Relaxed structures: AuHf on amorphous SiO2

The learned potential PET-MAD made the oxide and the electrode by melting and quenching. DFT then relaxed the atoms toward forces of 0.1 eV/Å.

A periodic stack of oxide and electrode (Au31Hf31O68Si34), relaxed in r2SCAN:
164
Lattice="10.5 0 0 0 10.5 0 0 0 25.2077" pbc="T T T"
O 8.927 2.594 0.148
Si 6.316 4.633 0.133
Si 3.533 5.76 0.312
O 5.077 5.509 0.603
Si 10.481 6.921 0.596
O 7.537 10.122 0.586
O 0.286 5.322 0.725
O 8.876 7.105 0.687
O 4.981 9.611 0.732
O 2.701 4.43 0.766
Si 3.574 10.448 0.919
O 7.464 4.884 1.248
O 3.112 7.005 1.219
O 0.709 2.7 1.295
Si 1.247 4.237 1.44
Si 9.653 2.278 1.542
O 2.542 9.518 1.72
O 3.709 1.284 1.83
Si 8.03 6.297 1.799
O 0.705 7.7 1.817
O 9.366 0.746 2.047
Si 7.845 0.116 2.091
Si 2.261 7.995 2.152
O 6.787 7.195 2.29
O 6.865 1.372 2.356
O 9.093 3.266 2.708
O 9.095 6.137 3.012
O 1.268 4.48 3.061
O 5.096 3.144 3.195
O 7.527 9.502 3.229
Si 3.926 1.946 3.294
Si 6.768 8.099 3.636
Si 6.223 2.02 3.688
O 2.661 7.781 3.692
O 2.493 2.336 3.949
O 5.251 8.175 4.132
O 4.988 1.036 4.215
Si 8.84 3.328 4.291
Si 1.453 3.529 4.352
O 7.511 2.416 4.616
Si 8.868 6.281 4.614
O 7.648 7.344 4.785
Si 3.854 7.667 4.799
O 10.403 2.924 4.895
O 8.443 4.732 4.968
O 3.889 6.118 5.336
O 10.149 6.71 5.465
O 1.97 4.344 5.609
O 3.562 8.651 6.027
Si 3.104 5.201 6.489
Au 0.523 9.938 6.574
Hf 10.355 2.347 7.166
Hf 0.035 7.212 7.325
Au 8.441 9.049 7.616
Au 2.373 1.331 7.657
Hf 2.953 9.078 7.817
Au 5.048 1.019 7.934
Au 7.939 1.312 7.874
Hf 6.963 3.875 8.136
Au 5.732 6.446 8.137
Au 4.133 3.801 8.158
Au 9.618 4.761 8.256
Au 2.407 6.436 8.441
Hf 0.015 10.368 9.18
Au 1.379 3.386 9.297
Hf 8.062 6.893 9.347
Hf 6.538 9.857 9.469
Hf 9.222 2.446 10.085
Hf 3.148 0.631 10.286
Au 6.27 2.157 10.255
Au 4.488 8.117 10.251
Hf 5.205 5.415 10.645
Au 10.459 5.84 10.746
Hf 1.648 8.261 10.702
Au 7.806 4.641 10.896
Au 9.395 8.55 11.028
Au 3.63 3.15 11.13
Au 2.602 5.749 11.374
Au 0.812 0.274 11.84
Au 5.248 10.408 11.926
Hf 8.153 0.355 12.065
Hf 1.014 3.27 12.098
Hf 6.899 8.001 12.175
Hf 5.812 2.505 12.973
Au 8.894 2.986 13.061
Hf 4.022 7.809 13.06
Au 6.206 5.352 13.201
Hf 9.138 5.784 13.233
Hf 2.914 1.385 13.722
Hf 3.539 4.545 13.812
Hf 9.433 8.776 13.876
Au 1.393 6.389 14.025
Au 1.786 9.191 14.06
Hf 10.347 1.003 14.45
Hf 5.858 9.981 14.568
Hf 0.646 3.732 15.048
Au 7.545 1.502 15.129
Hf 6.975 7.132 15.197
Hf 7.959 4.182 15.659
Hf 4.879 2.358 15.875
Au 5.223 5.15 15.93
Hf 9.943 6.489 16.003
Hf 3.401 7.408 15.961
Au 3.361 10.429 16.103
Au 8.51 9.196 16.399
Au 2.777 4.141 16.71
Hf 0.736 9.37 16.692
Au 5.571 8.747 16.992
Hf 9.226 1.296 17.296
Hf 1.682 1.657 17.462
Au 10.049 4.07 17.516
Au 1.466 6.811 17.791
O 6.804 9.906 19.272
O 8.757 1.119 19.352
O 1.85 1.28 19.592
Si 0.01 1.377 19.719
O 5.993 6.995 19.681
Si 7.386 0.711 20.14
O 4.186 2.125 20.05
O 1.194 5.187 20.09
Si 6.433 8.505 20.098
O 6.658 2.152 20.176
O 5.276 4.499 20.374
O 10.376 2.864 20.535
Si 2.873 1.634 20.824
Si 5.379 2.934 20.775
O 10.475 0.26 20.949
Si 5.976 5.866 20.902
Si 0.988 3.869 21.13
O 7.683 8.225 21.17
O 5.513 9.17 21.305
O 7.439 5.348 21.41
Si 1.277 6.202 21.401
O 2.241 2.934 21.548
O 2.752 6.812 21.494
O 7.546 0.229 21.687
O 0.258 7.422 21.657
O 3.223 0.506 21.918
O 5.197 6.562 22.158
Si 6.934 9.285 22.188
O 5.208 2.784 22.396
O 0.917 4.935 22.395
Si 10.362 0.031 22.531
Si 3.767 7.087 22.72
Si 8.094 5.297 22.893
Si 9.969 7.75 23.043
O 9.382 9.28 22.966
O 9.141 4.067 23.125
O 1.241 9.909 23.083
O 8.784 6.696 23.199
O 3.6 8.644 23.186
Si 2.83 10.079 23.197
O 10.03 1.451 23.256
O 7.521 2.183 23.258
Si 5.997 2.245 23.703
Si 8.977 2.577 23.741
O 6.644 8.945 23.73
O 6.874 5.137 23.923
O 3.342 6.138 23.963
O 5.622 0.735 24.094
O 0.42 7.519 24.357
O 3.049 0.301 24.636
Si 6.193 9.962 24.919
O 5.813 3.119 25.056

A periodic stack of oxide and electrode (Au31Hf31O68Si34), relaxed in r2SCAN:
164
Lattice="10.5 0 0 0 10.5 0 0 0 26.7182" pbc="T T T"
O 5.365 5.616 0.362
Si 3.498 8.697 0.458
O 6.657 3.426 0.794
Si 5.158 4.061 0.75
O 9.37 4.075 0.881
O 7.009 10.328 0.865
Si 5.943 6.99 0.993
Si 0.308 4.833 1.062
O 4.664 7.939 1.293
O 1.529 3.831 1.428
O 2.768 9.683 1.49
Si 8.067 3.423 1.621
O 8.417 1.872 1.911
O 4.226 3.95 2.077
Si 7.778 0.407 2.159
O 0.114 5.944 2.225
O 2.81 1.732 2.303
O 6.879 6.667 2.271
Si 2.741 3.341 2.382
O 8.967 9.855 2.455
Si 2.494 0.198 2.699
O 7.742 4.237 2.983
O 0.936 0.05 3.057
O 6.737 0.521 3.388
Si 7.385 5.733 3.505
Si 10.167 9.689 3.521
Si 10.346 6.557 3.698
O 0.07 8.151 3.677
O 2.4 3.858 3.87
O 3.402 10.329 3.997
O 8.791 6.293 4.127
O 10.467 2.358 4.531
O 6.13 5.674 4.508
O 0.995 5.974 4.693
O 9.631 10.315 4.924
Si 6.555 0.777 4.976
Si 2.166 4.92 5.069
O 5.088 1.473 5.224
Si 3.699 0.614 5.385
Si 9.457 1.349 5.401
O 7.867 1.654 5.475
O 3.591 5.563 5.47
O 2.411 1.534 5.702
Si 5.111 6.172 5.673
O 4.982 7.783 5.676
Si 1.07 2.429 5.788
O 6.478 9.881 5.768
O 1.505 3.933 6.223
O 3.922 10.008 6.596
O 10.429 1.636 6.725
Si 5.382 9.034 6.671
O 5.807 5.695 7.039
Au 3.872 4.197 8.53
Au 9.017 4.81 8.785
Hf 6.416 6.131 8.844
Au 0.933 7.097 8.775
Au 8.667 7.868 8.841
Hf 3.122 9.591 8.894
Au 5.962 8.928 8.988
Au 7.544 1.014 9.056
Au 2.961 1.771 9.127
Au 10.449 1.905 9.065
Au 3.723 6.888 9.215
Hf 1.246 4.424 9.526
Au 6.247 3.284 9.814
Au 0.378 9.51 10.079
Hf 5.103 0.788 10.648
Hf 8.759 3.033 10.851
Hf 8.073 9.719 10.941
Hf 9.512 6.471 11.047
Hf 4.328 4.792 11.108
Hf 1.312 1.515 11.36
Hf 1.93 7.034 11.363
Au 7.035 5.327 11.582
Au 2.913 9.592 11.615
Hf 5.26 8.064 11.664
Au 0.717 4.398 12.246
Au 9.078 1.128 12.694
Au 3.358 2.852 12.665
Hf 0.284 9.384 12.837
Au 7.881 7.697 12.885
Au 6.333 0.041 13.1
Hf 6.402 2.764 13.168
Au 3.046 5.567 13.498
Hf 8.868 4.553 13.72
Hf 3.54 0.435 13.907
Hf 5.75 5.815 13.974
Au 0.996 1.831 14.127
Hf 2.894 8.073 14.228
Hf 0.086 6.901 14.348
Au 5.55 8.521 14.941
Hf 8.469 9.292 15.004
Au 4.475 3.519 15.184
Hf 1.717 4.122 15.344
Hf 8.896 1.726 15.388
Au 7.875 6.66 15.696
Hf 0.919 9.97 15.695
Hf 5.954 1.019 15.879
Hf 7.058 3.928 16.098
Au 9.787 4.426 16.518
Au 2.845 1.546 16.552
Hf 4.534 6.243 16.689
Au 1.882 7.358 16.731
Hf 3.746 9.405 16.915
Hf 9.764 7.642 17.433
Hf 6.878 9.092 17.527
Hf 0.56 2.326 17.848
Au 9.553 10.436 17.759
Au 2.26 4.842 17.9
Hf 4.552 3.141 17.966
Hf 7.59 1.874 18.178
Au 6.328 5.084 18.548
Au 5.189 0.554 18.745
Au 4.952 7.774 18.915
O 8.895 6.706 18.982
Si 0.067 9.71 19.767
O 1.482 0.126 20.138
O 0.756 2.714 20.11
O 0.317 8.067 20.069
Si 9.773 6.816 20.312
O 0.122 5.424 20.509
Si 1.528 1.473 21.023
O 9.576 10.047 21.049
Si 0.14 3.947 21.11
O 2.857 2.274 21.546
O 9.181 3.387 21.451
O 8.81 7.026 21.589
O 6.679 3.124 22.121
O 3.589 7.487 22.05
O 6.388 8.076 22.229
O 0.625 1.201 22.347
O 1.085 3.948 22.421
O 3.522 4.865 22.423
Si 9.811 0.242 22.467
Si 8.211 2.704 22.547
Si 2.634 3.512 22.623
Si 7.638 7.123 22.68
O 8.52 1.161 22.791
O 6.944 5.694 22.94
Si 4.894 8.112 22.863
Si 3.432 6.293 23.206
Si 6.701 4.19 23.393
O 4.558 9.595 23.392
O 10.043 9.701 23.648
O 8.136 3.573 23.947
O 4.734 6.918 24.022
O 8.348 7.677 24.021
O 2.96 2.988 24.111
O 5.428 3.954 24.321
O 2.2 6.229 24.251
O 4.886 1.342 24.711
Si 9.516 8.587 24.677
Si 4.986 10.246 24.811
Si 4.379 2.848 24.877
O 0.288 7.737 25.106
O 6.524 9.856 25.073
Si 1.462 6.775 25.602
O 8.896 9.306 25.987
O 4.072 9.634 25.988
O 4.235 3.242 26.42
O 0.774 5.557 26.409
Si 7.328 9.314 26.362
O 2.485 7.597 26.551
O 6.877 7.795 26.673

A periodic stack of oxide and electrode (Au31Hf31O68Si34), relaxed in r2SCAN:
164
Lattice="10.5 0 0 0 10.5 0 0 0 27.9641" pbc="T T T"
O 4.931 1.676 0.014
Si 9.214 7.589 1.017
O 3.166 0.228 1.232
O 7.776 8.301 1.216
Si 6.454 9.229 1.312
O 6.647 0.369 1.455
Si 5.664 1.66 1.457
O 10.278 8.581 1.68
O 9.496 6.167 1.768
O 6.17 3.172 1.94
O 0.92 0.256 2.254
O 3.699 4.408 2.391
O 1.663 6.197 2.404
Si 2.442 0.761 2.612
O 4.475 1.781 2.66
O 5.75 8.876 2.715
Si 10.469 9.645 2.838
O 1.981 2.311 2.905
Si 4.832 3.384 2.922
Si 0.136 5.771 2.853
O 4.318 6.791 2.96
O 0.173 4.181 3.088
Si 3.087 5.765 3.065
O 9.063 10.266 3.41
Si 0.827 2.919 3.847
Si 5.195 7.848 3.81
O 2.899 0.043 3.974
O 0.691 8.976 4.128
O 10.079 2.007 4.284
O 10.172 6.441 4.258
O 5.071 3.792 4.461
O 6.463 7.21 4.644
Si 9.112 0.791 4.677
O 2.766 5.612 4.652
O 4.214 8.528 4.882
O 7.625 1.338 5.009
O 4.945 0.612 5.193
O 1.606 3.312 5.23
Si 3.694 10.009 5.326
Si 0.589 9.345 5.686
Si 2.143 4.702 5.826
Si 6.276 1.153 5.92
Si 10.136 6.526 5.867
O 9.894 10.471 5.906
Si 5.147 3.979 6.076
Si 6.888 6.66 6.116
O 2.097 9.813 6.21
O 8.516 6.391 6.275
O 6.085 5.267 6.369
O 0.804 5.476 6.412
O 0.11 7.982 6.422
O 5.84 2.595 6.582
O 3.573 4.315 6.71
O 6.782 10.455 6.917
O 4.285 9.686 7.124
O 6.3 7.748 7.266
Si 5.823 9.39 7.736
Hf 2.573 9.826 8.422
Au 1.982 2.002 8.639
Hf 9.309 10.473 9.009
Au 9.804 2.725 9.094
Hf 3.386 4.365 9.207
Au 3.031 7.176 9.379
Hf 5.792 7.051 9.503
Hf 8.582 5.257 9.743
Au 0.796 5.351 9.66
Au 5.993 4.17 9.752
Au 6.223 9.942 10.005
Au 8.255 7.989 10.226
Hf 0.55 8.296 10.249
Hf 4.284 1.479 10.3
Hf 7.525 2.057 10.619
Hf 1.148 0.687 10.919
Hf 3.55 9.124 11.348
Au 2.349 3.383 11.57
Au 4.491 5.787 11.616
Hf 10.082 3.646 11.745
Hf 8.928 10.175 11.983
Hf 1.795 6.18 12.177
Hf 7.204 4.86 12.389
Au 5.152 3.01 12.483
Hf 9.444 6.819 12.476
Au 5.803 0.188 12.686
Hf 6.198 7.867 12.701
Hf 1.072 9.056 13.085
Au 2.939 1.057 13.166
Au 8.024 2.033 13.403
Au 3.628 7.017 13.977
Hf 0.303 1.774 14.194
Hf 2.864 3.865 14.283
Au 10.339 4.719 14.302
Au 9.159 8.986 14.484
Au 5.652 4.899 14.705
Hf 3.78 9.557 14.768
Hf 5.461 1.87 15.054
Hf 7.789 6.772 15.148
Au 6.522 9.137 15.322
Hf 1.034 7.047 15.38
Hf 8.107 3.808 15.589
Au 0.882 9.949 15.781
Hf 8.19 0.712 15.967
Hf 2.796 1.462 16.437
Hf 4.706 6.995 16.556
Hf 0.895 3.969 16.807
Au 3.796 4.282 16.838
Au 9.563 6.142 17.101
Au 10.474 1.48 17.421
Hf 5.319 10.403 17.412
Au 2.873 9.053 17.517
Au 6.798 5.672 17.741
Au 2.234 6.355 17.751
Hf 5.94 2.893 17.886
Au 8.726 3.524 18.227
Hf 7.972 8.469 18.383
Au 0.249 8.234 18.486
Au 7.736 0.809 18.605
Au 2.248 2.579 18.833
Au 5.227 8.021 18.959
Au 4.666 1.305 19.64
O 7.888 8.961 20.275
Si 0.459 8.738 20.782
O 0.378 10.341 21.209
O 1.933 8.274 21.385
O 7.275 6.858 21.581
Si 8.173 8.238 21.69
O 4.602 7.663 21.762
O 9.785 8.031 21.768
O 2.808 5.841 21.984
O 5.331 5.13 22.146
Si 3.009 7.442 22.209
Si 5.834 6.674 22.284
O 0.97 2.088 22.431
Si 0.511 0.54 22.639
O 3.267 3.385 22.644
Si 3.853 4.877 22.78
O 7.576 8.975 23.039
Si 1.863 3.036 23.388
O 9.715 0.381 23.673
O 1.487 10.27 23.746
O 1.072 4.399 23.83
O 2.882 7.676 23.826
O 6.031 7.058 23.853
O 3.957 5.357 24.342
Si 6.908 8.313 24.381
O 2.245 2.28 24.761
Si 0.236 10.26 24.831
Si 3.278 6.671 25.05
Si 0.808 5.013 25.326
O 10.037 6.024 25.29
O 8.059 7.743 25.342
O 5.94 9.249 25.302
O 10.442 8.782 25.405
O 2.01 5.999 25.82
Si 9.557 7.481 25.839
O 0.394 0.886 26.007
Si 1.373 2.196 26.122
O 4.117 7.538 26.145
O 0.657 3.671 26.282
Si 4.857 8.95 26.493
O 3.784 10.174 26.642
O 2.394 1.895 27.327
O 9.547 7.39 27.439
Si 3.541 0.844 27.747
O 5.593 8.877 27.949
